Relaxed structures: P4/mbm Mo3B2(110) on P63/mmc Cr2AlC(10-10)

4 cells of Mo3B2(110) on 3 of Cr2AlC(10-10), with [1-10] along [1-210]; the film is strained by +0.3% and −0.3% in the plane and +0.1% along its normal. The learned potential PET-MAD placed the film on the substrate, for up to three pairs of terminations. DFT then relaxed up to 6 Å on each side of the interface, with the rest of the substrate held and the rest of the film rigid, and the same atoms of each slab alone.

The interface (30 Al, 48 B, 30 C, 60 Cr and 72 Mo atoms), relaxed in r2SCAN+rVV10:
240
Lattice="8.4727 0 0 0 12.6033 0 0 0 38.4" pbc="T T F"
Al 0.001 9.453 6.581
Al 2.826 9.453 6.581
Al 5.65 9.453 6.581
Cr 1.414 7.415 7.471
Cr 4.238 7.415 7.471
Cr 7.062 7.415 7.471
Cr 1.412 11.487 7.474
Cr 4.237 11.487 7.474
Cr 7.061 11.487 7.474
C -0.001 0.086 7.921
C 2.824 0.086 7.921
C 5.648 0.086 7.921
C 0.002 6.215 7.918
C 2.826 6.215 7.918
C 5.65 6.215 7.918
Cr 1.413 1.02 8.869
Cr 4.237 1.02 8.869
Cr 7.062 1.02 8.869
Cr 1.414 5.283 8.87
Cr 4.238 5.283 8.87
Cr 7.063 5.283 8.87
Al 1.413 9.451 8.935
Al 4.237 9.451 8.935
Al 7.062 9.451 8.935
Al 0 3.152 9.533
Al 2.824 3.152 9.533
Al 5.648 3.152 9.533
Cr 0.001 7.343 9.658
Cr 2.825 7.343 9.658
Cr 5.649 7.343 9.658
Cr 0.004 11.563 9.659
Cr 2.828 11.563 9.659
Cr 5.652 11.563 9.659
C 1.414 0.038 10.473
C 4.238 0.038 10.473
C 7.062 0.038 10.473
C 1.413 6.263 10.474
C 4.237 6.263 10.474
C 7.061 6.263 10.474
Cr 0.001 1.098 11.295
Cr 2.825 1.098 11.295
Cr 5.649 1.098 11.295
Cr 0.002 5.206 11.294
Cr 2.826 5.206 11.294
Cr 5.65 5.206 11.294
Al 0 9.45 11.309
Al 2.824 9.45 11.309
Al 5.648 9.45 11.309
Al 1.412 3.148 12.072
Al 4.236 3.148 12.072
Al 7.061 3.148 12.072
Cr 1.413 7.364 12.095
Cr 4.238 7.364 12.095
Cr 7.062 7.364 12.095
Cr 1.415 11.543 12.092
Cr 4.239 11.543 12.092
Cr 7.063 11.543 12.092
C 0 0 12.893
C 2.824 0 12.893
C 5.648 0 12.893
C 0 6.302 12.893
C 2.824 6.302 12.893
C 5.648 6.302 12.893
Cr 1.414 1.048 13.732
Cr 4.238 1.055 13.725
Cr 7.062 1.05 13.734
Cr 4.238 5.247 13.725
Cr 1.414 5.253 13.732
Cr 7.062 5.252 13.734
Al 1.423 9.453 13.763
Al 4.239 9.453 13.757
Al 7.055 9.453 13.769
Al 0.011 3.151 14.406
Al 2.831 3.151 14.448
Al 5.643 3.151 14.445
Cr 0.003 7.389 14.508
Cr 2.839 7.38 14.518
Cr 5.64 7.378 14.519
Cr 0.003 11.516 14.508
Cr 2.839 11.526 14.518
Cr 5.641 11.527 14.519
C 1.417 6.34 15.353
C 4.241 6.308 15.359
C 7.063 6.339 15.352
C 1.418 12.564 15.353
C 4.241 12.597 15.36
C 7.062 12.565 15.352
Cr 0.007 1.002 16.17
Cr 2.821 1.053 16.174
Cr 5.662 1.065 16.171
Cr 5.662 5.239 16.173
Cr 0.006 5.302 16.173
Cr 2.82 5.25 16.177
Al 0.013 9.455 16.27
Al 2.854 9.455 16.299
Al 5.625 9.455 16.294
Al 1.355 3.149 16.698
Al 7.163 3.15 16.667
Al 4.219 3.153 16.773
Cr 1.438 7.371 16.936
Cr 7.048 7.382 16.927
Cr 1.438 11.54 16.94
Cr 7.049 11.529 16.932
Cr 4.238 7.325 16.969
Cr 4.239 11.585 16.973
C 5.657 6.389 17.841
C 5.657 12.524 17.843
C 2.827 6.386 17.86
C 0.012 6.53 17.868
C 0.013 12.388 17.869
C 2.828 12.527 17.862
Cr 4.25 1.155 18.492
Cr 4.25 5.158 18.494
Cr 7.11 0.871 18.612
Cr 7.111 5.449 18.618
Cr 1.384 0.846 18.687
Cr 1.38 5.477 18.699
Al 5.941 3.16 18.8
Al 2.538 3.161 18.9
Al 8.46 3.158 18.998
B 4.31 3.163 20.11
B 4.355 6.326 20.13
B 4.361 9.464 20.073
B 4.355 12.601 20.133
B 7.709 0.098 20.745
B 7.71 6.227 20.744
B 1.028 0.069 20.798
B 1.03 6.258 20.8
Mo 2.879 7.897 20.781
Mo 5.841 7.898 20.778
B 1.023 9.464 20.822
B 7.694 9.464 20.819
Mo 2.878 11.031 20.781
Mo 5.841 11.03 20.778
Mo 2.861 1.548 20.921
Mo 5.847 1.564 20.884
Mo 2.862 4.776 20.922
Mo 5.847 4.759 20.884
B 1 3.163 20.965
B 7.702 3.163 21.03
B 4.362 6.352 21.849
B 4.356 9.464 21.818
B 4.348 3.162 21.881
B 4.362 12.576 21.851
Mo 0.117 7.881 22.226
Mo 0.117 11.047 22.226
Mo 0.117 1.569 22.451
Mo 0.117 4.755 22.451
Mo 2.216 6.363 22.944
Mo 6.496 6.351 22.932
Mo 2.221 9.464 22.883
Mo 6.493 9.464 22.884
Mo 2.216 12.566 22.944
Mo 6.496 12.577 22.932
Mo 2.217 3.162 22.997
Mo 6.479 3.162 22.996
Mo 4.358 7.893 23.608
Mo 4.358 11.036 23.608
Mo 4.353 1.572 23.67
Mo 4.353 4.752 23.671
B 0.117 6.339 24.138
B 0.12 9.464 24.091
B 0.117 12.589 24.138
B 0.117 3.163 24.191
Mo 1.612 1.574 25.1
Mo 7.1 1.576 25.097
B 3.41 3.163 25.092
B 5.297 3.162 25.094
Mo 7.1 4.749 25.097
Mo 1.612 4.751 25.099
B 3.41 6.328 25.081
B 5.305 6.327 25.078
Mo 1.596 7.902 25.073
Mo 7.115 7.899 25.073
B 3.41 9.464 25.063
B 5.303 9.464 25.064
Mo 1.596 11.027 25.073
Mo 7.115 11.029 25.073
B 3.41 12.601 25.081
B 5.305 12.601 25.078
B 0.119 0.012 26.052
B 0.119 3.163 26.052
B 0.119 6.314 26.052
B 0.119 9.465 26.052
Mo 4.355 1.587 26.562
Mo 4.355 4.738 26.562
Mo 4.355 7.889 26.562
Mo 4.355 11.04 26.562
Mo 2.23 0.013 27.206
Mo 6.481 0.01 27.207
Mo 2.23 3.163 27.206
Mo 6.481 3.161 27.207
Mo 2.23 6.314 27.206
Mo 6.481 6.312 27.207
Mo 2.23 9.465 27.206
Mo 6.481 9.462 27.207
Mo 0.119 1.588 27.846
Mo 0.119 4.739 27.846
Mo 0.119 7.889 27.846
Mo 0.119 11.04 27.846
B 4.354 0.01 28.381
B 4.354 3.161 28.381
B 4.354 6.311 28.381
B 4.354 9.462 28.381
B 1.061 0.012 29.341
B 7.652 0.011 29.34
Mo 2.853 1.586 29.334
Mo 5.856 1.585 29.334
B 1.061 3.163 29.341
B 7.652 3.162 29.34
Mo 2.853 4.737 29.334
Mo 5.856 4.736 29.334
B 1.061 6.313 29.341
B 7.652 6.312 29.34
Mo 2.853 7.888 29.334
Mo 5.856 7.887 29.334
B 1.061 9.464 29.341
B 7.652 9.463 29.34
Mo 2.853 11.039 29.334
Mo 5.856 11.038 29.334
B 4.357 0.009 30.247
B 4.357 3.16 30.247
B 4.357 6.311 30.247
B 4.357 9.461 30.247
Mo 0.118 1.587 30.705
Mo 0.118 4.737 30.705
Mo 0.118 7.888 30.705
Mo 0.118 11.039 30.705
Mo 6.46 0.01 31.449
Mo 6.46 3.16 31.449
Mo 6.46 6.311 31.449
Mo 6.46 9.462 31.449
Mo 2.257 0.008 31.453
Mo 2.257 3.159 31.453
Mo 2.257 6.31 31.453
Mo 2.257 9.461 31.453
Mo 4.349 1.585 31.845
Mo 4.349 4.736 31.845
Mo 4.349 7.886 31.845
Mo 4.349 11.037 31.845

The strained slab of P4/mbm Mo3B2(110) alone (48 B and 72 Mo atoms), relaxed in r2SCAN+rVV10:
120
Lattice="8.4727 0 0 0 12.6033 0 0 0 25.6" pbc="T T F"
B 4.397 0.018 6.944
B 4.397 3.169 6.944
B 4.397 6.32 6.944
B 4.397 9.471 6.944
Mo 2.931 1.593 7.644
Mo 5.864 1.594 7.644
Mo 2.931 4.744 7.644
Mo 5.864 4.745 7.644
Mo 2.931 7.895 7.644
Mo 5.864 7.895 7.644
Mo 2.931 11.046 7.644
Mo 5.864 11.046 7.644
B 1.067 0.018 7.69
B 7.728 0.019 7.691
B 1.067 3.169 7.69
B 7.728 3.169 7.691
B 1.067 6.32 7.69
B 7.728 6.32 7.691
B 1.067 9.471 7.69
B 7.728 9.471 7.691
B 4.398 0.018 8.668
B 4.398 3.169 8.668
B 4.398 6.32 8.668
B 4.398 9.471 8.668
Mo 0.161 1.594 9.107
Mo 0.161 4.745 9.107
Mo 0.161 7.895 9.107
Mo 0.161 11.046 9.107
Mo 2.267 0.018 9.749
Mo 6.528 0.018 9.75
Mo 2.267 3.169 9.749
Mo 2.267 6.32 9.749
Mo 2.267 9.471 9.749
Mo 6.528 3.169 9.75
Mo 6.528 6.32 9.75
Mo 6.528 9.471 9.75
Mo 4.397 1.594 10.399
Mo 4.397 4.745 10.399
Mo 4.397 7.895 10.399
Mo 4.397 11.046 10.399
B 0.161 0.018 10.93
B 0.161 3.169 10.93
B 0.161 6.32 10.93
B 0.161 9.471 10.93
B 3.454 0.018 11.877
B 5.341 0.018 11.877
Mo 1.643 1.594 11.881
Mo 7.151 1.593 11.881
B 3.454 3.169 11.877
B 5.341 3.169 11.877
Mo 1.643 4.745 11.881
Mo 7.151 4.744 11.881
B 3.454 6.32 11.877
B 5.341 6.32 11.877
Mo 1.643 7.896 11.881
Mo 7.151 7.895 11.881
B 3.454 9.471 11.877
B 5.341 9.471 11.877
Mo 1.643 11.046 11.881
Mo 7.151 11.046 11.881
B 0.162 0.019 12.848
B 0.162 3.17 12.848
B 0.162 6.321 12.848
B 0.162 9.471 12.848
Mo 4.397 1.594 13.358
Mo 4.397 4.745 13.358
Mo 4.397 7.896 13.358
Mo 4.397 11.047 13.358
Mo 2.272 0.019 14.003
Mo 6.523 0.017 14.003
Mo 2.272 3.17 14.003
Mo 6.523 3.168 14.003
Mo 2.272 6.321 14.003
Mo 6.523 6.318 14.003
Mo 2.272 9.472 14.003
Mo 6.523 9.469 14.003
Mo 0.162 1.595 14.642
Mo 0.162 4.745 14.642
Mo 0.162 7.896 14.642
Mo 0.162 11.047 14.642
B 4.397 0.017 15.177
B 4.397 3.167 15.177
B 4.397 6.318 15.177
B 4.397 9.469 15.177
B 1.103 0.018 16.138
B 7.694 0.018 16.136
Mo 2.895 1.593 16.131
Mo 5.899 1.592 16.13
B 1.103 3.169 16.138
B 7.694 3.168 16.136
Mo 2.895 4.744 16.131
Mo 5.899 4.743 16.13
B 1.103 6.32 16.138
B 7.694 6.319 16.136
Mo 2.895 7.895 16.131
Mo 5.899 7.894 16.13
B 1.103 9.471 16.138
B 7.694 9.47 16.136
Mo 2.895 11.045 16.131
Mo 5.899 11.045 16.13
B 4.399 0.016 17.043
B 4.399 3.167 17.043
B 4.399 6.317 17.043
B 4.399 9.468 17.043
Mo 0.16 1.593 17.501
Mo 0.16 4.744 17.501
Mo 0.16 7.895 17.501
Mo 0.16 11.046 17.501
Mo 2.299 0.015 18.25
Mo 6.502 0.017 18.245
Mo 2.299 3.166 18.25
Mo 6.502 3.167 18.245
Mo 2.299 6.317 18.25
Mo 6.502 6.318 18.245
Mo 2.299 9.468 18.25
Mo 6.502 9.469 18.245
Mo 4.392 1.591 18.642
Mo 4.392 4.742 18.642
Mo 4.392 7.893 18.642
Mo 4.392 11.044 18.642
